Relaxed structures from a DFT study of an O vacancy near the interface of amorphous Al2O3 on amorphous InGaZnO4

They can include metastable forms and reference structures, such as a clean host or a free molecule. Learned potentials proposed many of the starting structures, and made any amorphous part.

A reaction's end (Al52Ga20HIn20O157Zn20, charge +1), relaxed in r2SCAN:
270
Lattice="11 0 0 0 11 0 0 0 25.6374" pbc="T T T"
O 7.611 9.502 0.24
Ga 8.416 3.733 0.287
O 0.317 9.932 0.27
In 2.485 3.82 0.438
Zn 6.949 0.239 0.717
Zn 3.548 0.547 0.696
O 4.026 5.52 0.728
In 4.084 7.939 0.959
O 9.105 5.288 1.099
O 1.529 7.705 1.068
In 9.447 9.099 1.079
O 5.753 3.081 1.177
Ga 5.788 4.96 1.16
In 0.074 6.177 1.161
O 9.055 2.631 1.631
O 3.097 2.209 1.672
Zn 10.955 2.909 1.691
O 3.354 9.903 1.72
O 0.395 1.003 1.761
Zn 1.499 9.512 1.866
O 1.036 4.444 2.131
O 5.828 0.231 2.358
O 9.679 7.529 2.532
Ga 5.823 2.031 2.64
O 8.846 10.555 2.553
O 6.405 5.501 2.801
Zn 8.539 5.799 2.948
Ga 10.429 0.288 3.14
O 4.454 7.683 3.086
Ga 2.877 2.013 3.477
O 0.446 9.697 3.507
Zn 8.89 2.821 3.561
O 1.079 6.686 3.626
In 4.334 9.915 3.598
O 7.196 2.029 3.853
O 4.636 2.677 3.915
Ga 1.362 4.851 3.959
Ga 10.761 7.945 3.975
Zn 5.069 4.704 4.102
Zn 2.915 7.116 4.121
O 9.388 4.522 4.247
O 2.953 0.382 4.275
O 1.628 2.992 4.341
In 7.512 10.906 4.268
In 6.106 7.372 4.394
O 10.112 1.427 4.547
O 3.242 5.178 4.499
O 6.089 9.431 4.567
O 7.996 6.87 4.992
Zn 1.63 10.127 5.046
O 3.014 8.784 5.092
O 6.261 4.187 5.545
Ga 5.758 2.389 5.553
Zn 0.136 2.884 5.66
O 8.852 10.073 5.659
O 10.721 8.074 5.76
O 0.879 4.893 5.867
O 6.686 0.91 6.037
In 8.342 4.961 5.983
O 5.092 6.765 6.144
In 2.802 4.041 6.367
O 4.152 2.322 6.566
In 8.771 8.219 6.698
O 0.91 10.712 6.746
In 9.848 0.509 6.752
Zn 0.347 6.504 6.752
In 3.906 8.249 6.939
Zn 2.773 0.892 7.042
O 9.721 2.63 7.061
O 1.508 2.515 7.159
O 4.189 10.352 7.301
Zn 5.683 5.375 7.432
O 9.462 6.235 7.385
O 1.817 7.63 7.599
In 6.421 10.794 7.742
O 7.448 4.441 7.817
O 7.044 8.761 7.803
Ga 0.866 9.235 7.887
O 3.999 4.498 8.014
O 8.453 0.398 8.371
In 8.063 2.557 8.546
Ga 4.38 2.702 8.54
O 10.156 8.89 8.479
O 6.047 1.885 8.638
In 0.256 3.061 8.78
Zn 8.56 5.525 9.041
O 3.323 1.146 9.069
O 4.214 8.291 9.057
Ga 3.883 10.188 9.204
O 5.937 6.082 9.312
O 1.968 9.727 9.348
O 10.942 1.058 9.354
Zn 2.266 7.569 9.59
O 9.467 3.834 9.654
In 6.316 8.131 9.668
O 5.679 10.392 9.849
Zn 1.64 0.528 10.014
O 1.674 3.911 10.016
Ga 9.993 7.927 10.082
O 8.325 7.078 10.22
In 9.383 0.191 10.394
O 4.512 3.399 10.384
Ga 4.693 5.264 10.366
O 0.485 6.93 10.383
Zn 6.015 1.333 10.551
O 7.943 1.71 10.648
O 3.194 6.374 10.781
Ga 2.853 3.011 11.195
O 9.751 9.359 11.273
O 2.148 1.387 11.63
In 1.192 5.335 11.617
In 9.157 3.02 11.709
O 3.401 9.336 11.803
O 5.419 5.906 12.044
Zn 7.503 6.35 11.971
Ga 4.222 7.49 11.979
O 5.911 8.45 11.971
O 5.185 1.211 12.254
O 10.98 3.642 12.294
Zn 5.022 10.309 12.341
O 10.078 0.995 12.442
O 8.119 4.636 12.451
O 2.801 4.199 12.575
Ga 0.873 1.243 12.924
Ga 9.799 8.937 13.078
O 8.305 7.773 13.237
Ga 2.28 9.113 13.28
Zn 4.343 4.861 13.436
O 0.536 8.275 13.401
O 3.234 7.353 13.499
O 0.537 5.614 13.637
Ga 5.951 2.011 13.677
O 7.817 2.189 13.736
Ga 6.688 8.447 13.788
O 1.491 10.749 13.831
O 5.875 3.814 14.016
Al 0.039 3.989 14.094
Al 7.727 4.085 14.078
O 6.258 10.203 14.06
O 0.75 2.353 14.352
Al 0.629 6.99 14.639
O 9.505 9.994 14.551
In 9.328 1.109 14.771
O 9.398 3.807 14.868
O 7.442 5.6 15.056
O 3.078 9.248 15.084
O 5.715 7.619 15.227
O 4.109 5.698 15.329
Al 3.619 7.52 15.31
O 5.331 1.457 15.372
O 10.191 7.269 15.605
Al 1.896 10.458 15.575
O 1.956 6.775 15.735
Al 6.192 10.938 15.667
O 3.042 3.38 15.769
Al 5.803 5.717 15.835
O 0.662 4.248 15.995
Al 2.438 5.039 16.047
Al 8.634 6.513 16.047
Al 9.806 9.014 16.032
Al 1.366 2.5 16.066
O 7.837 0.326 16.216
O 2.217 0.988 16.289
O 8.163 8.276 16.333
Al 4.582 2.771 16.381
O 0.444 9.697 16.353
O 10.492 1.879 16.532
Al 9.77 3.578 16.688
O 5.716 4.122 16.776
O 5.521 9.768 16.792
Al 6.496 8.234 16.93
O 8.918 5.168 17.204
O 8.045 2.835 17.258
O 3.94 7.678 17.273
O 6.635 6.404 17.379
Al 7.25 4.355 17.632
O 2.715 10.185 17.722
Al 7.89 1.168 17.772
O 2.491 5.203 17.82
Al 4.168 9.326 17.828
O 4.275 1.951 17.902
O 1.523 2.588 18.043
Al 2.619 1.061 18.127
Al 0.972 9.602 18.064
Al 2.704 6.873 18.297
O 10.313 3.538 18.506
O 1.358 7.962 18.545
O 6.469 0.56 18.643
Al 10.865 1.798 18.631
O 10.177 9.114 18.556
Al 1.158 4.306 18.66
O 6.728 8.514 18.71
O 0.845 0.213 18.841
O 9.297 0.837 18.779
O 0.128 5.756 18.933
Al 9.452 5.068 19.219
Al 7.201 6.806 19.151
O 7.453 4.764 19.348
O 8.939 6.855 19.32
Al 10.69 7.46 19.274
Al 5.097 1.544 19.448
O 4.537 9.372 19.619
Al 9.474 10.316 19.657
Al 6.376 9.987 19.781
O 3.331 0.924 19.877
O 3.455 6.727 19.901
O 1.915 4.23 20.342
O 0.435 1.928 20.45
O 5.947 6.412 20.365
O 5.949 2.844 20.456
O 7.985 10.187 20.506
Al 0.951 0.207 20.728
Al 4.827 7.788 20.677
Al 6.147 4.661 20.807
O 5.566 0.381 20.878
O 2.072 9.77 20.872
Al 3.746 10.514 20.918
O 9.725 4.751 20.962
O 0.081 7.509 21.01
Al 2.941 5.499 21.058
O 10.425 10.372 21.101
O 6.189 8.8 21.425
Al 1.292 3.01 21.474
O 4.379 4.635 21.709
Al 6.608 1.686 21.766
Al 0.015 5.819 21.82
Al 1.647 8.179 21.779
O 3.627 8.153 21.986
O 1.794 6.287 22.145
Al 7.588 9.611 22.128
O 8.246 2.385 22.231
Al 8.848 4.21 22.41
O 7.146 4.885 22.37
O 0.982 0.471 22.548
O 2.68 2.454 22.502
O 0.416 3.99 22.62
O 3.857 10.931 22.737
Al 4.14 3.345 22.902
Al 10.596 10.231 22.887
O 7.07 0.164 22.985
O 9.029 9.052 23.012
O 5.589 2.33 23.115
O 9.756 5.95 23.13
Al 2.458 0.844 23.308
O 0.757 8.857 23.282
Al 4.184 7.977 23.612
Al 5.382 10.892 23.657
Al 8.632 1.635 23.823
Al 6.582 5.767 23.808
Al 9.261 7.468 23.839
O 5 6.455 23.934
O 5.49 9.166 24.063
O 9.982 0.518 24.198
O 9.309 3.524 24.198
Al 0.086 3.952 24.312
O 7.557 7.162 24.348
O 4.073 3.428 24.68
O 2.902 8.286 24.729
O 2.154 0.59 24.984
Al 5.696 2.527 25.01
Al 1.112 8.436 25.02
O 5.191 0.748 25.217
O 7.487 1.937 25.176
O 6.755 4.605 25.189
O 1.041 5.147 25.167
Al 6.5 8.312 25.247
O 10.299 7.688 25.261
O 0.578 2.604 25.361
H 4.151 5.684 25.39
Al 0.441 0.754 25.535

A reaction's end (Al52Ga20HIn20O157Zn20, charge +1), relaxed in HSE06:
270
Lattice="11 0 0 0 11 0 0 0 25.6374" pbc="T T T"
O 7.545 9.397 0.211
O 0.232 9.905 0.238
Ga 8.387 3.689 0.286
In 2.586 3.953 0.48
Zn 6.798 0.105 0.63
Zn 3.549 0.519 0.683
H 5.623 7.645 0.759
O 9.05 5.267 1.057
O 3.919 5.474 1.132
In 10.992 6.116 1.118
In 3.571 7.579 1.058
O 1.409 7.7 1.094
In 9.374 9.039 1.07
O 5.787 3.088 1.187
Ga 5.671 4.973 1.152
O 3.06 2.217 1.622
O 9.102 2.632 1.626
Zn 0.014 2.86 1.645
O 3.318 9.768 1.588
O 0.4 0.926 1.747
Zn 1.441 9.658 1.823
O 0.985 4.453 2.145
O 5.644 0.226 2.211
O 9.693 7.473 2.51
Ga 5.803 1.982 2.604
O 8.834 10.473 2.576
O 6.402 5.531 2.785
Zn 8.491 5.738 2.903
O 4.405 7.675 3.042
Ga 10.399 0.258 3.13
Ga 2.873 1.994 3.425
In 4.326 9.868 3.449
Zn 8.856 2.775 3.544
O 0.439 9.681 3.503
O 1.15 6.688 3.663
O 7.184 1.897 3.793
O 4.635 2.63 3.895
Ga 1.393 4.843 3.946
Ga 10.801 7.914 3.933
O 2.933 0.317 4.105
Zn 5.072 4.657 4.053
O 9.287 4.492 4.242
Zn 2.969 7.084 4.249
O 1.656 2.973 4.335
In 6.087 7.361 4.338
In 7.545 10.86 4.322
O 6.1 9.415 4.4
O 10.103 1.407 4.529
O 3.259 5.14 4.534
O 7.941 6.891 5.037
Zn 1.661 10.12 5.018
O 3.061 8.798 5.105
Ga 5.722 2.343 5.545
O 6.245 4.13 5.515
Zn 0.126 2.865 5.642
O 10.692 8.041 5.718
O 8.852 10.074 5.729
O 0.869 4.859 5.84
O 6.673 0.885 6.046
In 8.284 4.984 5.96
O 5.088 6.79 6.114
In 2.788 3.987 6.342
O 4.135 2.275 6.565
Zn 0.341 6.487 6.709
In 8.77 8.193 6.69
O 0.928 10.687 6.738
In 9.871 0.481 6.805
In 3.931 8.271 6.943
Zn 2.756 0.879 7.1
O 9.741 2.574 7.085
O 1.493 2.501 7.167
O 4.215 10.355 7.317
Zn 5.652 5.376 7.419
O 9.454 6.223 7.362
O 1.828 7.622 7.585
O 7.44 4.437 7.795
O 7.063 8.771 7.82
In 6.449 10.799 7.771
Ga 0.886 9.217 7.885
O 3.989 4.465 7.964
O 8.465 0.406 8.412
In 8.069 2.562 8.54
Ga 4.389 2.7 8.537
O 10.18 8.874 8.474
O 6.061 1.895 8.653
In 0.253 3.034 8.788
Zn 8.571 5.522 9.014
O 3.334 1.145 9.089
O 4.231 8.293 9.051
Ga 3.905 10.186 9.201
O 5.92 6.08 9.308
O 1.993 9.723 9.339
O 10.96 1.046 9.399
O 9.462 3.822 9.642
Zn 2.27 7.556 9.578
In 6.316 8.118 9.655
O 5.689 10.39 9.854
Zn 1.661 0.504 10.049
O 1.641 3.916 10.021
Ga 9.995 7.94 10.086
O 8.332 7.075 10.215
In 9.394 0.214 10.436
O 4.489 3.418 10.369
Ga 4.7 5.275 10.397
O 0.485 6.944 10.407
Zn 6.04 1.326 10.562
O 7.966 1.721 10.673
O 3.209 6.398 10.788
Ga 2.836 3.028 11.184
O 9.747 9.371 11.286
O 2.137 1.41 11.647
In 1.188 5.347 11.623
In 9.155 3.052 11.712
O 3.399 9.345 11.842
Zn 7.513 6.359 11.976
Ga 4.22 7.505 11.996
O 5.907 8.453 11.984
O 5.42 5.918 12.056
O 5.221 1.217 12.271
O 10.953 3.694 12.301
Zn 5.019 10.319 12.369
O 10.089 1.023 12.496
O 2.812 4.229 12.546
O 8.097 4.635 12.464
Ga 0.889 1.252 12.963
Ga 9.798 8.934 13.092
O 8.297 7.788 13.243
Ga 2.282 9.115 13.313
O 0.535 8.284 13.428
Zn 4.341 4.87 13.45
O 3.245 7.364 13.524
Ga 5.956 2.025 13.702
O 0.58 5.626 13.655
O 7.816 2.205 13.777
Ga 6.68 8.453 13.799
O 1.498 10.755 13.861
O 5.874 3.824 14.04
Al 0.048 4.012 14.098
Al 7.731 4.093 14.097
O 6.251 10.203 14.085
O 0.821 2.416 14.341
O 9.504 9.992 14.565
Al 0.637 6.996 14.659
In 9.306 1.099 14.779
O 9.412 3.846 14.87
O 7.444 5.603 15.08
O 3.077 9.248 15.107
O 5.725 7.623 15.246
Al 3.619 7.522 15.331
O 5.329 1.464 15.388
O 4.112 5.707 15.35
O 10.187 7.268 15.609
Al 1.902 10.459 15.603
Al 6.185 10.944 15.686
O 3.051 3.395 15.793
O 1.96 6.782 15.761
Al 5.805 5.722 15.852
O 0.666 4.261 16.024
Al 9.812 9.009 16.037
Al 1.375 2.517 16.066
Al 2.44 5.049 16.07
Al 8.632 6.517 16.068
O 7.828 0.338 16.225
O 2.214 0.998 16.298
Al 4.587 2.783 16.396
O 8.173 8.279 16.359
O 0.447 9.691 16.365
O 10.488 1.887 16.489
Al 9.786 3.588 16.681
O 5.722 4.13 16.795
O 5.526 9.771 16.813
Al 6.5 8.236 16.945
O 8.927 5.175 17.22
O 8.055 2.848 17.262
O 3.945 7.682 17.291
O 6.645 6.409 17.39
Al 7.26 4.366 17.638
O 2.717 10.188 17.721
Al 7.894 1.184 17.774
O 2.498 5.211 17.842
Al 4.17 9.328 17.841
O 4.273 1.958 17.911
O 1.522 2.591 18.044
Al 2.62 1.068 18.126
Al 0.975 9.6 18.072
Al 2.713 6.879 18.315
O 10.324 3.541 18.498
O 6.474 0.58 18.649
Al 10.875 1.807 18.637
O 1.365 7.963 18.561
O 10.186 9.112 18.56
Al 1.161 4.307 18.664
O 6.715 8.511 18.728
O 0.848 0.215 18.837
O 9.309 0.843 18.764
O 0.136 5.757 18.952
Al 9.457 5.072 19.212
Al 7.205 6.807 19.162
O 8.944 6.856 19.321
Al 10.693 7.462 19.28
O 7.448 4.779 19.353
Al 5.096 1.556 19.451
O 4.538 9.383 19.634
Al 9.483 10.325 19.643
Al 6.371 10.004 19.781
O 3.328 0.93 19.873
O 3.473 6.738 19.916
O 1.934 4.23 20.347
O 0.454 1.934 20.44
O 5.964 6.431 20.395
O 5.934 2.868 20.458
O 7.989 10.187 20.482
Al 0.958 0.211 20.718
Al 4.839 7.803 20.707
Al 6.159 4.676 20.82
O 5.569 0.402 20.875
O 9.734 4.733 20.944
O 2.073 9.769 20.869
Al 3.738 10.526 20.912
O 0.08 7.511 21.011
Al 2.951 5.506 21.064
O 10.428 10.387 21.086
Al 1.308 3.006 21.474
O 6.18 8.836 21.461
Al 6.606 1.712 21.759
O 4.389 4.674 21.759
Al 0.031 5.8 21.789
Al 1.641 8.177 21.772
O 3.619 8.152 22.011
O 1.792 6.289 22.13
Al 7.603 9.644 22.11
O 8.243 2.395 22.215
Al 8.871 4.221 22.408
O 7.156 4.881 22.375
O 0.982 0.484 22.529
O 2.684 2.465 22.525
O 0.422 3.98 22.613
O 3.84 10.944 22.715
Al 4.142 3.359 22.922
Al 10.594 10.249 22.868
O 7.068 0.173 22.974
O 9.041 9.066 22.98
O 5.575 2.321 23.105
O 9.78 5.945 23.084
Al 2.446 0.847 23.311
O 0.753 8.867 23.273
Al 4.156 8.055 23.645
Al 5.369 10.961 23.625
Al 8.635 1.662 23.809
Al 6.627 5.764 23.818
Al 9.311 7.471 23.771
O 5.214 6.728 24.035
O 9.966 0.519 24.155
O 9.313 3.53 24.182
O 5.388 9.271 24.171
Al 0.105 3.898 24.308
O 7.658 7.131 24.301
O 4.109 3.494 24.685
O 2.84 8.145 24.763
O 2.13 0.514 24.968
Al 5.713 2.578 25.014
Al 1.035 8.424 25.012
Al 6.473 8.206 25.073
O 5.171 0.809 25.179
O 7.49 1.966 25.153
O 6.707 4.613 25.197
O 1.032 5.1 25.182
O 10.295 7.657 25.228
O 0.553 2.546 25.335
Al 0.415 0.728 25.501

A reaction's end (Al52Ga20HIn20O157Zn20, charge +1), relaxed in HSE06:
270
Lattice="11 0 0 0 11 0 0 0 25.6374" pbc="T T T"
Ga 8.348 3.744 0.228
O 7.499 9.383 0.342
O 0.26 9.884 0.284
In 2.568 3.912 0.482
Zn 6.829 0.176 0.564
Zn 3.556 0.465 0.699
In 3.816 7.599 0.741
Ga 5.609 4.916 1.045
O 9.073 5.308 0.962
O 1.515 7.64 0.976
O 5.779 3.039 1.118
In 0.03 6.126 1.083
In 9.382 9.045 1.12
O 3.861 5.417 1.205
O 3.067 2.173 1.622
O 9.031 2.68 1.573
Zn 10.956 2.877 1.597
O 0.39 0.975 1.713
O 3.393 9.711 1.695
Zn 1.52 9.457 1.816
O 5.666 0.276 2.153
O 0.936 4.447 2.166
O 9.77 7.458 2.529
Ga 5.845 2.016 2.59
O 6.42 5.5 2.604
O 8.905 10.449 2.682
Zn 8.425 5.768 2.767
H 5.495 7.059 2.815
Ga 10.494 0.259 3.11
Ga 2.955 2.002 3.428
O 4.968 7.633 3.41
Zn 8.874 2.882 3.485
O 0.531 9.675 3.5
In 4.495 9.983 3.451
O 1.308 6.73 3.646
O 7.191 1.993 3.835
O 4.696 2.687 3.884
Ga 1.461 4.86 3.919
Ga 10.902 7.892 3.936
Zn 5.192 4.788 3.991
O 3.041 0.349 4.179
O 9.208 4.618 4.187
Zn 3.16 7.06 4.206
O 10.078 1.488 4.41
O 1.744 2.975 4.351
In 7.836 0.088 4.508
O 3.339 5.14 4.512
O 6.167 9.847 4.669
Zn 1.78 10.079 4.984
O 3.228 8.772 5.058
O 8.027 7.034 5.217
In 6.235 7.898 5.189
Ga 5.823 2.431 5.516
O 6.258 4.251 5.529
Zn 0.168 2.757 5.605
O 10.832 8.018 5.73
O 0.899 4.817 5.794
O 9.05 10.159 5.903
In 8.304 5.057 5.961
O 6.945 1.161 6.23
In 2.843 3.918 6.266
O 5.007 6.786 6.356
O 4.229 2.239 6.547
Zn 0.403 6.412 6.697
O 1.074 10.627 6.744
In 8.967 8.233 6.782
Zn 2.841 0.845 7.046
O 1.54 2.452 7.146
O 9.806 2.526 7.123
In 3.774 8.245 7.054
In 10.041 0.43 7.177
O 4.254 10.316 7.341
O 9.553 6.211 7.413
Zn 5.659 5.289 7.485
O 7.016 8.736 7.627
O 1.824 7.563 7.654
In 6.457 10.823 7.73
O 7.487 4.443 7.796
Ga 0.94 9.182 7.896
O 3.965 4.412 7.952
O 8.427 0.345 8.546
In 8.052 2.535 8.499
Ga 4.387 2.677 8.549
O 10.221 8.913 8.502
O 6.05 1.888 8.716
In 0.276 3.047 8.75
Zn 8.629 5.503 9.029
O 3.352 1.106 9.093
O 4.217 8.295 9.135
Ga 3.946 10.192 9.243
O 10.94 0.972 9.271
O 5.914 6.057 9.347
O 2.007 9.697 9.364
O 9.478 3.798 9.628
In 6.323 8.11 9.561
Zn 2.248 7.598 9.697
O 5.765 10.341 9.818
Zn 1.651 0.5 10.004
O 1.62 3.908 10.027
Ga 9.988 7.958 10.123
O 8.314 7.112 10.168
O 4.46 3.417 10.38
Ga 4.684 5.265 10.434
O 0.464 6.954 10.445
In 9.383 0.248 10.517
Zn 6.068 1.291 10.588
O 7.96 1.767 10.695
O 3.186 6.377 10.829
Ga 2.815 3.019 11.188
O 9.746 9.377 11.31
O 2.087 1.401 11.61
In 1.184 5.345 11.649
In 9.143 3.103 11.698
O 3.393 9.344 11.851
Zn 7.463 6.391 11.971
Ga 4.225 7.501 12.019
O 5.9 8.438 12.025
O 5.399 5.906 12.083
O 5.212 1.189 12.274
O 10.939 3.709 12.309
O 10.097 1.024 12.446
Zn 5.01 10.295 12.429
O 8.082 4.672 12.457
O 2.786 4.198 12.566
Ga 0.881 1.234 12.965
Ga 9.787 8.932 13.117
O 8.29 7.787 13.246
Ga 2.268 9.108 13.321
O 0.52 8.283 13.441
Zn 4.315 4.845 13.465
O 3.216 7.359 13.525
Ga 5.952 2.009 13.701
O 0.563 5.628 13.67
O 7.813 2.201 13.766
Ga 6.676 8.446 13.824
O 1.494 10.75 13.866
O 5.864 3.809 14.019
Al 0.025 4.012 14.108
Al 7.71 4.102 14.084
O 6.249 10.202 14.101
O 0.774 2.398 14.338
O 9.484 10.005 14.574
Al 0.609 6.999 14.678
In 9.278 1.107 14.807
O 9.384 3.849 14.865
O 7.413 5.607 15.063
O 3.065 9.244 15.107
O 5.691 7.615 15.244
O 4.085 5.696 15.34
Al 3.598 7.514 15.331
O 5.311 1.46 15.385
O 10.156 7.275 15.62
Al 1.889 10.45 15.62
Al 6.165 10.943 15.701
O 3.022 3.387 15.776
Al 5.778 5.714 15.845
O 1.937 6.779 15.769
O 0.64 4.254 16.008
Al 1.343 2.51 16.064
Al 2.413 5.039 16.06
Al 8.596 6.518 16.065
Al 9.778 9.017 16.058
O 7.808 0.33 16.235
O 2.19 1.002 16.291
O 8.129 8.282 16.337
Al 4.554 2.773 16.394
O 0.419 9.691 16.359
O 10.457 1.887 16.488
Al 9.75 3.586 16.679
O 5.693 4.12 16.78
O 5.49 9.762 16.8
Al 6.46 8.226 16.938
O 8.023 2.839 17.246
O 8.893 5.167 17.202
O 3.914 7.671 17.275
O 6.622 6.397 17.373
Al 7.23 4.356 17.626
O 2.671 10.182 17.689
Al 7.858 1.182 17.781
O 2.464 5.196 17.827
Al 4.126 9.323 17.813
O 4.237 1.952 17.906
O 1.485 2.588 18.037
Al 2.582 1.066 18.127
Al 0.937 9.602 18.071
Al 2.666 6.87 18.288
O 10.284 3.535 18.493
O 1.325 7.961 18.542
O 10.141 9.113 18.535
O 6.434 0.563 18.628
Al 10.839 1.805 18.641
Al 1.123 4.304 18.656
O 6.677 8.493 18.712
O 0.809 0.218 18.83
O 9.273 0.843 18.767
O 0.096 5.754 18.914
Al 7.172 6.792 19.149
Al 9.422 5.068 19.207
O 7.428 4.764 19.337
O 8.909 6.852 19.299
Al 10.655 7.454 19.259
Al 5.059 1.532 19.447
O 4.493 9.373 19.589
Al 9.438 10.316 19.636
Al 6.328 9.986 19.767
O 3.292 0.905 19.861
O 3.433 6.714 19.878
O 1.885 4.227 20.332
O 0.412 1.935 20.441
O 5.922 2.837 20.43
O 5.916 6.4 20.351
O 7.946 10.163 20.467
Al 4.8 7.781 20.638
Al 0.905 0.214 20.722
Al 6.112 4.648 20.795
O 1.999 9.769 20.831
O 5.529 0.375 20.855
O 9.705 4.744 20.941
Al 3.683 10.477 20.895
Al 2.911 5.498 21.04
O 0.035 7.506 20.988
O 10.372 10.393 21.083
O 6.138 8.803 21.404
Al 1.272 3.011 21.47
Al 6.579 1.683 21.746
O 4.341 4.624 21.689
Al 1.591 8.184 21.748
Al 10.981 5.819 21.805
O 3.579 8.213 21.905
O 1.761 6.304 22.108
Al 7.543 9.608 22.095
O 8.22 2.376 22.202
O 7.124 4.875 22.334
Al 8.825 4.215 22.389
O 0.943 0.473 22.533
O 2.642 2.454 22.521
O 0.393 4.002 22.601
O 3.799 10.919 22.691
O 7.017 0.147 22.935
Al 4.105 3.354 22.902
Al 10.535 10.234 22.862
O 8.969 9.043 22.986
O 5.546 2.325 23.072
O 9.707 5.959 23.092
O 0.676 8.862 23.239
Al 2.418 0.829 23.305
Al 4.15 8.021 23.521
Al 5.332 10.9 23.586
Al 8.638 1.657 23.796
Al 6.542 5.766 23.758
O 5.027 6.555 23.802
Al 9.205 7.463 23.819
O 5.422 9.195 24.083
O 9.939 0.484 24.166
O 9.293 3.508 24.157
Al 0.089 3.878 24.294
O 7.521 7.143 24.346
O 2.801 8.226 24.587
O 4.082 3.47 24.669
O 2.138 0.485 24.972
Al 5.681 2.527 24.96
Al 1.027 8.426 24.96
O 5.137 0.757 25.127
O 7.463 1.907 25.115
O 6.681 4.578 25.114
O 1.024 5.065 25.17
O 10.25 7.683 25.236
Al 6.392 8.235 25.222
O 0.545 2.522 25.303
Al 0.429 0.701 25.511
